Relaxed surfaces of Pd5Ag3Au4 (P-4m2)

Miller indices refer to the conventional cell with roughly a = 4.0 Å, c = 12.1 Å. A slab's termination, or an adsorbate's site, needn't be the most stable one. Unless it was free, the lattice is the bulk crystal's, which may come from another functional.

A (113) slab (15 Ag, 20 Au and 25 Pd atoms), relaxed in r2SCAN:
60
Lattice="5.6824 0 0 2.8412 14.8035 0 0 0 23.745" pbc="T T F"
Ag 5.695 3.287 7.137
Au 4.265 0.839 7.22
Au 1.418 5.805 7.18
Au 4.27 5.811 7.178
Ag 2.827 8.281 7.175
Au 7.085 10.73 7.239
Ag 2.845 13.178 7.184
Pd 1.43 0.842 7.274
Pd 2.853 3.325 7.26
Pd 5.676 8.275 7.28
Pd 4.262 10.738 7.299
Pd 5.694 13.201 7.305
Ag 2.85 1.633 9.54
Pd 5.686 1.66 9.541
Au 1.416 4.135 9.535
Au 4.274 4.138 9.541
Pd 2.841 6.621 9.527
Ag 5.678 6.635 9.555
Au 4.242 9.078 9.561
Pd 7.099 9.087 9.553
Pd 2.837 11.547 9.56
Ag 5.682 11.537 9.579
Au 4.252 13.99 9.561
Pd 7.114 13.99 9.561
Pd 2.843 0.007 11.878
Au 1.422 2.494 11.871
Au 4.263 2.494 11.874
Ag 2.842 4.995 11.873
Pd 5.684 4.982 11.867
Pd 4.256 7.441 11.868
Au 7.105 7.441 11.86
Ag 2.831 9.896 11.872
Pd 5.675 9.896 11.872
Pd 4.256 12.351 11.877
Au 7.105 12.35 11.885
Ag 2.842 14.797 11.872
Au 1.433 0.851 14.204
Au 4.257 0.853 14.21
Pd 2.845 3.328 14.204
Ag 5.691 3.355 14.205
Pd 1.432 5.802 14.184
Au 4.252 5.802 14.184
Pd 2.837 8.244 14.185
Ag 5.682 8.255 14.166
Au 4.242 10.714 14.184
Pd 7.099 10.705 14.192
Pd 2.841 13.17 14.218
Ag 5.678 13.157 14.19
Pd 5.694 6.59 16.44
Pd 4.262 9.054 16.446
Pd 5.695 1.663 16.485
Au 1.424 4.149 16.525
Pd 4.271 4.146 16.471
Au 7.085 9.062 16.506
Pd 5.676 11.517 16.465
Ag 2.853 1.701 16.608
Ag 2.845 6.613 16.561
Ag 2.827 11.511 16.57
Au 4.27 13.98 16.567
Au 7.101 13.987 16.565

A (001) slab (3 Ag, 4 Au and 5 Pd atoms), relaxed in r2SCAN with the first 4 atoms held:
12
Lattice="4.018 0 0 0 4.018 0 0 0 24.4625" pbc="T T F"
Pd 2.009 0 11.255
Au 0 2.009 11.255
Pd 0 0 13.252
Ag 2.009 2.009 13.252
Au 2.009 0 7.22
Au 0 2.009 7.23
Pd 2.009 2.009 9.234
Ag 0 0 9.263
Pd 0 2.009 15.247
Au 2.009 0 15.255
Pd 2.009 2.009 17.154
Ag 0 0 17.289

A (112) slab (24 Ag, 32 Au and 40 Pd atoms), relaxed in r2SCAN:
96
Lattice="5.6824 0 0 0 26.7419 0 0 0 24.6874" pbc="T T F"
Ag 2.838 26.667 7.3
Pd 0.011 26.623 7.422
Au 1.424 10.832 7.672
Pd 4.257 10.82 7.709
Au 1.412 24.272 7.726
Pd 4.258 24.284 7.8
Ag 2.833 8.439 7.982
Pd 5.681 8.451 8.106
Ag 2.83 21.892 8.071
Pd 5.676 21.912 8.191
Au 1.422 6.049 8.416
Au 4.273 6.054 8.416
Au 1.415 19.493 8.482
Au 4.268 19.498 8.482
Ag 0.021 3.614 8.79
Ag 0.007 17.03 8.817
Pd 2.847 3.665 8.948
Pd 2.844 17.088 8.945
Pd 1.433 1.254 9.348
Au 4.262 1.271 9.31
Pd 1.433 14.661 9.322
Au 4.252 14.652 9.259
Pd 2.842 12.241 9.649
Ag 5.681 12.242 9.627
Ag 5.681 25.538 9.901
Pd 2.841 25.568 9.859
Au 4.247 9.741 10.184
Pd 1.414 9.754 10.181
Pd 1.418 23.118 10.29
Au 4.239 23.109 10.31
Pd 2.844 7.297 10.587
Ag 5.681 7.308 10.626
Pd 2.836 20.703 10.676
Ag 5.676 20.715 10.715
Au 1.417 4.863 11.047
Au 4.281 4.866 11.048
Au 1.41 18.256 11.066
Au 4.272 18.259 11.069
Pd 0.002 15.812 11.433
Pd 0.005 2.43 11.463
Ag 2.85 2.406 11.495
Ag 2.847 15.788 11.456
Au 1.42 13.369 11.832
Pd 4.261 13.369 11.808
Au 1.427 0.014 11.973
Pd 4.259 0.012 11.966
Ag 2.832 10.964 12.268
Pd 5.678 10.97 12.255
Ag 2.832 24.319 12.419
Pd 5.678 24.313 12.432
Au 1.427 8.527 12.714
Pd 4.259 8.53 12.722
Au 1.42 21.914 12.856
Pd 4.261 21.914 12.88
Pd 0.005 6.111 13.225
Ag 2.85 6.135 13.193
Ag 2.847 19.495 13.231
Pd 0.002 19.471 13.255
Au 1.417 3.678 13.641
Au 4.281 3.675 13.639
Au 1.41 17.028 13.621
Au 4.272 17.024 13.618
Pd 2.836 14.58 14.012
Ag 5.676 14.568 13.973
Pd 2.844 1.244 14.101
Ag 5.681 1.233 14.062
Pd 1.418 12.165 14.397
Au 4.239 12.174 14.377
Pd 1.414 25.529 14.506
Au 4.247 25.542 14.503
Pd 2.841 9.715 14.829
Ag 5.681 9.745 14.786
Pd 2.842 23.043 15.038
Ag 5.681 23.041 15.061
Pd 1.433 7.287 15.34
Au 4.262 7.27 15.378
Pd 1.433 20.622 15.366
Au 4.252 20.631 15.429
Pd 2.847 4.876 15.74
Pd 2.844 18.195 15.742
Ag 0.021 4.927 15.898
Ag 0.007 18.253 15.871
Au 1.415 15.79 16.205
Au 4.268 15.785 16.205
Au 1.422 2.492 16.271
Au 4.273 2.488 16.271
Pd 5.676 13.371 16.496
Pd 5.681 0.091 16.581
Ag 2.83 13.391 16.616
Ag 2.833 0.103 16.705
Pd 4.258 10.999 16.888
Au 1.412 11.011 16.961
Au 1.424 24.451 17.015
Pd 4.257 24.463 16.979
Pd 0.011 8.66 17.265
Ag 2.838 8.617 17.388

A (100) slab (9 Ag, 12 Au and 15 Pd atoms), relaxed in r2SCAN with the first 12 atoms held:
36
Lattice="4.018 0 0 0 12.1034 0 0 0 24.4451" pbc="T T F"
Pd 0 0 11.218
Pd 2.009 1.997 11.218
Ag 0 3.988 11.218
Au 2.009 6.052 11.218
Ag 0 8.115 11.218
Au 2.009 10.106 11.218
Ag 2.009 0 13.227
Au 0 1.997 13.227
Pd 2.009 4.01 13.227
Au 0 6.051 13.227
Pd 2.009 8.093 13.227
Pd 0 10.106 13.227
Ag 0 3.979 7.134
Ag 0 8.117 7.174
Au 2.009 10.144 7.232
Pd 2.009 1.952 7.279
Au 2.009 6.033 7.253
Pd 0 12.09 7.288
Ag 2.009 -0.001 9.246
Au 0 2.016 9.21
Pd 2.009 3.993 9.175
Au 0 6.044 9.206
Pd 2.009 8.099 9.18
Pd 0 10.09 9.212
Pd 2.009 1.995 15.238
Ag 0 4.012 15.233
Au 2.009 6.048 15.239
Ag 0 8.09 15.221
Au 2.009 10.109 15.236
Pd 0 12.099 15.266
Au 0 2.041 17.206
Pd 2.009 4.045 17.202
Pd 2.009 8.052 17.183
Pd 0 10.055 17.159
Ag 2.009 0.007 17.28
Au 0 6.063 17.284
